Relaxed structures: P63/mmc Re(10-10) on Fm-3m SrS(100)

8 cells of Re(10-10) on 5 of SrS(100), with [0001] along [011]; the film is strained by −3.2% and −4.2% in the plane and +2.9% along its normal. The learned potential PET-MAD placed the film on the substrate, for up to three pairs of terminations. DFT then relaxed up to 6 Å on each side of the interface, with the rest of the substrate held and the rest of the film rigid, and the same atoms of each slab alone.

The interface (Re80S30Sr30), relaxed in r2SCAN+rVV10:
140
Lattice="4.2603 0 0 0 21.3013 0 0 0 43.2" pbc="T T F"
S 0.004 0.003 7.612
S 0.004 4.264 7.612
S 0.004 8.524 7.612
S 0.004 12.784 7.612
S 0.004 17.044 7.612
Sr 2.134 2.133 7.658
Sr 2.134 6.393 7.658
Sr 2.134 10.653 7.658
Sr 2.134 14.913 7.658
Sr 2.134 19.174 7.658
Sr 0.005 0.004 10.6
S 2.133 2.134 10.615
Sr 0.005 4.264 10.6
S 2.133 6.395 10.615
Sr 0.005 8.524 10.6
S 2.133 10.655 10.615
Sr 0.005 12.785 10.6
S 2.133 14.915 10.615
Sr 0.005 17.045 10.6
S 2.133 19.175 10.615
S 0 0 13.622
Sr 2.13 2.13 13.622
S 0 4.26 13.622
Sr 2.13 6.39 13.622
S 0 8.521 13.622
Sr 2.13 10.651 13.622
S 0 12.781 13.622
Sr 2.13 14.911 13.622
S 0 17.041 13.622
Sr 2.13 19.171 13.622
Sr 0 0 16.634
S 2.13 2.13 16.634
Sr 0 4.26 16.634
S 2.13 6.39 16.634
Sr 0 8.521 16.634
S 2.13 10.651 16.634
Sr 0 12.781 16.634
S 2.13 14.911 16.634
Sr 0 17.041 16.634
S 2.13 19.171 16.634
S 4.258 0.01 19.625
S 4.258 4.231 19.638
Sr 2.128 6.391 19.633
S 4.258 8.519 19.624
Sr 2.128 10.647 19.631
S 4.258 12.808 19.637
S 4.258 17.027 19.625
Sr 2.128 19.169 19.598
Sr 2.128 2.119 19.654
Sr 2.128 14.918 19.654
S 2.126 19.165 22.508
Sr 4.256 4.252 22.633
S 2.126 6.367 22.583
S 2.126 10.671 22.576
Sr 4.256 12.781 22.632
Sr 4.256 17.117 22.62
Sr 4.256 21.216 22.62
Sr 4.256 8.52 22.651
S 2.126 2.034 22.87
S 2.126 14.997 22.877
Re 2.125 5.856 24.985
Re 2.125 11.157 24.981
Re 2.125 19.158 24.953
Re 2.125 3.207 25.107
Re 2.125 13.807 25.11
Re 2.125 0.549 25.158
Re 2.125 16.465 25.155
Re 2.125 8.506 25.264
Re 4.256 17.82 25.94
Re 4.255 20.494 25.94
Re 4.256 1.854 25.994
Re 4.255 4.509 25.961
Re 4.256 7.171 25.964
Re 4.256 9.841 25.963
Re 4.256 12.504 25.961
Re 4.256 15.159 25.995
Re 2.125 1.855 27.506
Re 2.125 7.166 27.53
Re 2.125 9.847 27.531
Re 2.125 15.159 27.506
Re 2.125 17.835 27.513
Re 2.125 20.479 27.513
Re 2.125 4.526 27.563
Re 2.125 12.486 27.561
Re 4.255 0.512 28.401
Re 4.255 3.187 28.413
Re 4.255 5.843 28.407
Re 4.255 8.506 28.417
Re 4.255 11.169 28.407
Re 4.255 13.825 28.413
Re 4.255 16.501 28.401
Re 4.255 19.157 28.388
Re 2.125 0.516 29.967
Re 2.125 3.175 29.984
Re 2.125 5.842 30.005
Re 2.125 8.506 29.977
Re 2.125 11.171 30.005
Re 2.125 13.838 29.983
Re 2.125 16.496 29.967
Re 2.125 19.157 29.987
Re 4.256 1.85 30.85
Re 4.256 4.512 30.85
Re 4.256 7.175 30.85
Re 4.256 9.838 30.85
Re 4.256 12.5 30.85
Re 4.256 15.163 30.85
Re 4.256 17.826 30.85
Re 4.256 20.488 30.85
Re 2.123 1.849 32.461
Re 2.123 4.511 32.461
Re 2.123 7.174 32.461
Re 2.123 9.837 32.461
Re 2.123 12.499 32.461
Re 2.123 15.162 32.461
Re 2.123 17.825 32.461
Re 2.123 20.488 32.461
Re 4.256 0.518 33.327
Re 4.256 3.181 33.327
Re 4.256 5.844 33.327
Re 4.256 8.506 33.327
Re 4.256 11.169 33.327
Re 4.256 13.832 33.327
Re 4.256 16.494 33.327
Re 4.256 19.157 33.327
Re 2.126 0.521 34.923
Re 2.126 3.184 34.923
Re 2.126 5.846 34.923
Re 2.126 8.509 34.923
Re 2.126 11.172 34.923
Re 2.126 13.834 34.923
Re 2.126 16.497 34.923
Re 2.126 19.16 34.923
Re 4.253 1.848 35.643
Re 4.253 4.511 35.643
Re 4.253 7.173 35.643
Re 4.253 9.836 35.643
Re 4.253 12.499 35.643
Re 4.253 15.161 35.643
Re 4.253 17.824 35.643
Re 4.253 20.487 35.643

The strained slab of P63/mmc Re(10-10) alone (Re80), relaxed in r2SCAN+rVV10:
80
Lattice="4.2603 0 0 0 21.3013 0 0 0 24" pbc="T T F"
Re 2.124 0.518 6.735
Re 2.124 3.181 6.735
Re 2.124 5.844 6.735
Re 2.124 8.506 6.735
Re 2.124 11.169 6.735
Re 2.124 13.832 6.735
Re 2.124 16.494 6.735
Re 2.124 19.157 6.735
Re 4.255 1.851 7.521
Re 4.255 4.514 7.521
Re 4.255 7.176 7.521
Re 4.255 9.839 7.521
Re 4.255 12.502 7.521
Re 4.255 15.164 7.521
Re 4.255 17.827 7.521
Re 4.255 20.49 7.521
Re 2.124 1.85 9.087
Re 2.124 4.512 9.087
Re 2.124 7.175 9.087
Re 2.124 9.838 9.087
Re 2.124 12.5 9.087
Re 2.124 15.163 9.087
Re 2.124 17.826 9.087
Re 2.124 20.488 9.087
Re 4.254 0.519 9.976
Re 4.254 3.182 9.975
Re 4.254 5.844 9.975
Re 4.254 8.507 9.976
Re 4.254 11.169 9.975
Re 4.254 13.832 9.976
Re 4.254 16.495 9.976
Re 4.254 19.157 9.975
Re 2.124 0.518 11.557
Re 2.124 3.181 11.557
Re 2.124 5.844 11.557
Re 2.124 8.506 11.557
Re 2.124 11.169 11.557
Re 2.124 13.832 11.557
Re 2.124 16.494 11.557
Re 2.124 19.157 11.557
Re 4.255 1.85 12.424
Re 4.255 4.513 12.424
Re 4.255 7.175 12.424
Re 4.255 9.838 12.424
Re 4.255 12.5 12.424
Re 4.255 15.163 12.424
Re 4.255 17.826 12.424
Re 4.255 20.488 12.424
Re 2.122 1.849 14.035
Re 2.122 4.512 14.035
Re 2.122 7.174 14.035
Re 2.122 9.837 14.035
Re 2.122 12.5 14.035
Re 2.122 15.162 14.035
Re 2.122 17.825 14.035
Re 2.122 20.488 14.035
Re 4.255 0.518 14.901
Re 4.255 3.181 14.901
Re 4.255 5.844 14.901
Re 4.255 8.507 14.901
Re 4.255 11.169 14.901
Re 4.255 13.832 14.901
Re 4.255 16.494 14.901
Re 4.255 19.157 14.901
Re 2.125 0.521 16.496
Re 2.125 3.184 16.496
Re 2.125 5.846 16.496
Re 2.125 8.509 16.496
Re 2.125 11.172 16.496
Re 2.125 13.834 16.496
Re 2.125 16.497 16.496
Re 2.125 19.16 16.496
Re 4.253 1.848 17.216
Re 4.253 4.511 17.216
Re 4.253 7.173 17.216
Re 4.253 9.836 17.216
Re 4.253 12.499 17.216
Re 4.253 15.161 17.216
Re 4.253 17.824 17.216
Re 4.253 20.487 17.216
